Relaxed surfaces of SiO2 (P3221)

Miller indices refer to the conventional cell with roughly a = 4.9 Å, c = 5.4 Å. A slab's termination, or an adsorbate's site, needn't be the most stable one. Unless it was free, the lattice is the bulk crystal's, which may come from another functional.

A (10-12) slab (60 O and 30 Si atoms), relaxed in r2SCAN+rVV10 with the first 36 atoms held:
90
Lattice="4.8691 0 0 0 20.0035 0 0 0 25.3014" pbc="T T F"
O 3.194 4.021 10.559
O 3.194 14.023 10.559
O 0.35 6.92 10.837
O 0.35 16.921 10.837
Si 3.739 7.431 11.221
Si 3.739 17.433 11.221
O 3.759 1.606 11.394
O 3.759 11.608 11.394
Si 4.694 0.299 11.517
Si 4.694 10.3 11.517
O 3.759 8.993 11.641
O 3.759 18.995 11.641
Si 3.739 3.168 11.814
Si 3.739 13.17 11.814
O 0.35 3.68 12.198
O 0.35 13.681 12.198
O 3.194 6.578 12.475
O 3.194 16.58 12.475
O 0.76 0.466 12.826
O 0.76 10.467 12.826
O 2.784 3.364 13.104
O 2.784 13.366 13.104
Si 1.305 3.876 13.488
Si 1.305 13.878 13.488
O 1.325 8.052 13.661
O 1.325 18.054 13.661
Si 2.26 6.745 13.784
Si 2.26 16.747 13.784
O 1.325 5.437 13.907
O 1.325 15.439 13.907
Si 1.305 9.614 14.081
Si 1.305 19.616 14.081
O 2.784 0.124 14.464
O 2.784 10.126 14.464
O 0.76 3.022 14.742
O 0.76 13.024 14.742
O 3.295 16.42 6.974
O 0.709 1.154 7.645
Si 4.215 17.455 7.575
O 4.047 19.041 7.635
O 1.28 10.534 7.717
O 2.577 3.358 7.933
O 2.98 12.914 7.98
O 0.764 17.253 8.28
Si 1.874 1.949 8.435
Si 4.511 0.304 8.54
O 0.572 8.075 8.479
Si 2.443 11.408 8.45
O 3.657 10.314 8.578
Si 0.292 9.69 8.697
O 3.09 0.985 8.821
O 1.379 5.453 9
O 1.32 14.934 9.2
Si 2.256 13.63 9.311
Si 2.089 4.054 9.362
Si 1.258 6.991 9.507
Si 1.321 16.512 9.585
O 1.138 2.741 9.7
O 1.598 12.176 9.695
O 2.771 7.368 9.928
O 2.793 17.14 9.92
O 0.409 0.046 9.98
O 0.746 9.911 10.242
O 3.18 17.136 15.059
O 2.844 6.998 15.322
O 0.359 9.907 15.381
O 0.337 19.68 15.373
O 3.573 4.302 15.601
O 4.032 14.872 15.606
Si 3.755 10.535 15.716
Si 3.693 0.053 15.795
Si 4.523 2.99 15.939
Si 4.69 13.417 15.991
O 3.754 12.113 16.101
O 3.814 1.591 16.301
O 0.654 6.06 16.48
Si 2.727 17.357 16.604
O 1.222 16.733 16.724
Si 2.075 6.74 16.761
O 3.006 18.973 16.822
Si 4.308 5.095 16.866
Si 0.008 15.639 16.851
O 3.199 9.794 17.021
O 0.546 14.133 17.321
O 0.142 3.686 17.368
O 3.715 16.513 17.584
O 3.142 5.889 17.656
O 1.613 8.006 17.667
Si 1.78 9.593 17.726
O 0.86 10.629 18.326

A (20-21) slab (36 O and 18 Si atoms), relaxed in r2SCAN+rVV10 with the first 22 atoms held:
54
Lattice="4.8691 0 0 2.4345 11.5511 0 0 0 25.5407" pbc="T T F"
O 6.194 10.696 10.696
O 0.76 1.035 10.786
O 5.629 4.23 10.829
O 3.759 6.12 10.919
O 2.784 8.547 11.267
Si 6.174 9.187 11.276
Si 4.694 5.135 11.789
Si 1.305 1.084 12.302
O 2.784 1.723 12.311
O 3.759 4.151 12.658
O 5.629 6.041 12.749
O 5.629 9.236 12.792
O 3.759 11.125 12.882
O 5.219 2.002 13.23
Si 3.739 2.642 13.239
Si 4.694 10.141 13.752
Si 1.305 6.09 14.265
O 2.784 6.729 14.274
O 3.759 9.157 14.621
O 5.629 11.047 14.711
O 3.194 2.69 14.755
O 1.325 4.58 14.845
O 2.569 6.275 6.452
O 2.805 1.884 7.322
Si 2.258 6.594 7.89
Si 2.582 0.534 8.271
O 6.156 10.999 8.297
O 5.049 3.359 8.354
Si 3.562 2.773 8.47
O 1.101 0.117 8.612
O 5.924 5.897 8.753
O 3.108 7.559 8.849
O 2.657 3.952 9.047
Si 1.108 4.352 9.256
O 3.504 1.477 9.535
Si 4.663 0.149 9.689
Si 3.73 7.628 10.347
O 5.204 8.271 10.349
O 5.204 7.006 15.191
Si 3.73 7.649 15.194
Si 2.228 3.576 15.852
O 1.069 2.248 16.005
Si 5.977 10.924 16.284
O 2.657 11.325 16.494
O 3.108 7.717 16.691
O 5.924 9.38 16.788
O 3.536 3.608 16.928
Si 1.128 0.953 17.071
O 2.615 0.366 17.187
O 1.287 4.277 17.244
Si 5.017 3.191 17.27
Si 2.258 8.683 17.651
O 5.24 1.841 18.219
O 2.569 9.002 19.089
